Relaxed structures: P6/mmm TaB2(10-11) on Fm-3m BaSe(100)

5 cells of TaB2(10-11) on 3 of BaSe(100), with [2-1-1-3] along [011]; the film is strained by +4.3% and −4.1% in the plane and +0.5% along its normal. The learned potential PET-MAD placed the film on the substrate, for up to three pairs of terminations. DFT then relaxed up to 6 Å on each side of the interface, with the rest of the substrate held and the rest of the film rigid, and the same atoms of each slab alone.

The interface (60 B, 18 Ba, 18 Se and 30 Ta atoms), relaxed in r2SCAN+rVV10:
126
Lattice="4.6734 0 0 0 14.0203 0 0 0 44.8" pbc="T T F"
Se 0.002 0.005 7.246
Se 0.002 4.679 7.246
Se 0.002 9.352 7.246
Ba 2.339 2.341 7.269
Ba 2.339 7.014 7.269
Ba 2.339 11.687 7.269
Ba 0.003 0.005 10.498
Se 2.338 2.343 10.504
Ba 0.003 4.679 10.498
Se 2.338 7.017 10.504
Ba 0.003 9.352 10.498
Se 2.338 11.69 10.504
Se 0 0 13.819
Ba 2.337 2.337 13.819
Se 0 4.673 13.819
Ba 2.337 7.01 13.819
Se 0 9.347 13.819
Ba 2.337 11.684 13.819
Ba 0 0 17.124
Se 2.337 2.337 17.124
Ba 0 4.673 17.124
Se 2.337 7.01 17.124
Ba 0 9.347 17.124
Se 2.337 11.684 17.124
Se 0.01 0.022 20.393
Ba 2.328 2.326 20.447
Se 0.015 4.693 20.446
Ba 2.373 7.008 20.438
Se 0.047 9.269 20.439
Ba 2.372 11.654 20.367
Se 2.547 11.624 23.47
Ba 4.559 4.558 23.732
Ba 4.663 13.956 23.652
Se 2.149 2.359 23.789
Ba 0.287 9.381 23.799
Se 2.554 6.989 24.255
B 1.853 10.366 26.548
B 3.8 1.922 26.552
B 0.052 4.754 26.595
B 0.882 7.576 26.623
B 2.814 13.165 26.555
Ta 1.383 2.731 26.857
B 3.637 3.547 26.944
Ta 2.263 5.595 26.889
Ta 3.128 8.351 26.898
B 2.682 0.745 26.989
B 4.537 6.354 27.039
B 0.753 9.182 26.957
Ta 4.066 11.198 26.953
B 1.704 11.974 26.968
Ta 0.376 13.972 27.013
B 1.62 1.117 28.602
B 2.543 3.911 28.565
B 3.464 6.71 28.59
B 4.376 9.52 28.584
B 0.663 12.314 28.611
Ta 0.148 4.703 28.925
Ta 1.971 10.31 28.943
Ta 3.882 1.919 28.956
Ta 1.052 7.521 28.968
Ta 2.913 13.129 28.962
B 1.497 2.71 29.255
B 2.422 5.503 29.255
B 3.344 8.311 29.262
B 4.273 11.114 29.272
B 0.554 13.921 29.282
B 4.122 0.269 30.674
B 0.387 3.071 30.674
B 1.31 5.875 30.67
B 2.25 8.682 30.674
B 3.176 11.487 30.671
Ta 1.724 1.074 31.031
Ta 2.661 3.873 31.018
Ta 3.581 6.67 31.014
Ta 4.524 9.479 31.033
Ta 0.797 12.281 31.036
B 4.042 1.856 31.366
B 0.303 4.66 31.366
B 1.238 7.464 31.366
B 2.173 10.268 31.366
B 3.107 13.072 31.366
B 2.943 2.222 32.759
B 3.878 5.026 32.759
B 0.139 7.83 32.759
B 1.074 10.634 32.759
B 2.009 13.438 32.759
Ta 4.323 0.204 33.106
Ta 0.584 3.008 33.106
Ta 1.519 5.812 33.106
Ta 2.453 8.616 33.106
Ta 3.388 11.42 33.106
B 1.942 0.998 33.454
B 2.876 3.802 33.454
B 3.811 6.606 33.454
B 0.072 9.41 33.454
B 1.007 12.214 33.454
B 0.843 1.364 34.84
B 1.778 4.168 34.84
B 2.712 6.972 34.84
B 3.647 9.776 34.84
B 4.582 12.58 34.84
Ta 3.157 2.151 35.178
Ta 4.091 4.955 35.178
Ta 0.353 7.759 35.178
Ta 1.287 10.563 35.178
Ta 2.222 13.367 35.178
B 4.479 0.152 35.532
B 0.74 2.956 35.532
B 1.675 5.76 35.532
B 2.61 8.564 35.532
B 3.544 11.368 35.532
B 3.417 0.508 37.15
Ta 1.056 1.294 37.172
B 4.352 3.312 37.15
Ta 1.99 4.098 37.172
B 0.613 6.116 37.15
Ta 2.925 6.902 37.172
B 1.548 8.92 37.15
Ta 3.86 9.706 37.172
B 2.483 11.724 37.15
Ta 0.121 12.51 37.172
B 3.244 2.122 37.571
B 4.179 4.926 37.571
B 0.44 7.73 37.571
B 1.375 10.534 37.571
B 2.31 13.338 37.571

The strained slab of P6/mmm TaB2(10-11) alone (60 B and 30 Ta atoms), relaxed in r2SCAN+rVV10:
90
Lattice="4.6734 0 0 0 14.0203 0 0 0 25.6" pbc="T T F"
B 3.81 1.922 7.276
B 0.071 4.726 7.276
B 1.006 7.53 7.276
B 1.941 10.334 7.276
B 2.876 13.139 7.276
B 2.699 0.734 7.612
B 3.634 3.538 7.612
B 4.569 6.342 7.612
B 0.83 9.146 7.612
B 1.764 11.95 7.612
Ta 1.347 2.744 7.694
Ta 2.281 5.548 7.694
Ta 3.216 8.352 7.694
Ta 4.151 11.156 7.694
Ta 0.412 13.96 7.694
B 1.64 1.089 9.341
B 2.575 3.893 9.341
B 3.509 6.697 9.341
B 4.444 9.501 9.341
B 0.705 12.305 9.341
Ta 3.894 1.893 9.688
Ta 0.155 4.697 9.688
Ta 1.089 7.501 9.688
Ta 2.024 10.305 9.688
Ta 2.959 13.109 9.688
B 1.52 2.686 10.01
B 2.455 5.49 10.01
B 3.39 8.294 10.01
B 4.324 11.098 10.01
B 0.586 13.902 10.01
B 4.15 0.252 11.41
B 0.411 3.056 11.41
B 1.346 5.86 11.41
B 2.281 8.664 11.41
B 3.216 11.468 11.41
Ta 1.76 1.049 11.766
Ta 2.695 3.853 11.766
Ta 3.629 6.657 11.766
Ta 4.564 9.461 11.766
Ta 0.825 12.265 11.766
B 4.076 1.838 12.105
B 0.337 4.642 12.105
B 1.272 7.446 12.105
B 2.207 10.25 12.105
B 3.141 13.054 12.105
B 2.977 2.204 13.498
B 3.912 5.008 13.498
B 0.173 7.812 13.498
B 1.108 10.616 13.498
B 2.042 13.42 13.498
Ta 4.357 0.186 13.845
Ta 0.618 2.99 13.845
Ta 1.552 5.794 13.845
Ta 2.487 8.598 13.845
Ta 3.422 11.402 13.845
B 1.975 0.98 14.193
B 2.91 3.784 14.193
B 3.845 6.588 14.193
B 0.106 9.392 14.193
B 1.041 12.196 14.193
B 0.877 1.346 15.579
B 1.811 4.15 15.579
B 2.746 6.954 15.579
B 3.681 9.758 15.579
B 4.615 12.562 15.579
Ta 3.19 2.133 15.917
Ta 4.125 4.937 15.917
Ta 0.386 7.741 15.917
Ta 1.321 10.545 15.917
Ta 2.256 13.349 15.917
B 4.513 0.134 16.27
B 0.774 2.938 16.27
B 1.709 5.742 16.27
B 2.643 8.546 16.27
B 3.578 11.35 16.27
B 3.451 0.49 17.889
Ta 1.089 1.276 17.911
B 4.386 3.294 17.889
Ta 2.024 4.08 17.911
B 0.647 6.098 17.889
Ta 2.959 6.884 17.911
B 1.582 8.902 17.889
Ta 3.893 9.688 17.911
B 2.517 11.706 17.889
Ta 0.155 12.492 17.911
B 3.278 2.104 18.309
B 4.213 4.908 18.309
B 0.474 7.712 18.309
B 1.409 10.516 18.309
B 2.343 13.32 18.309
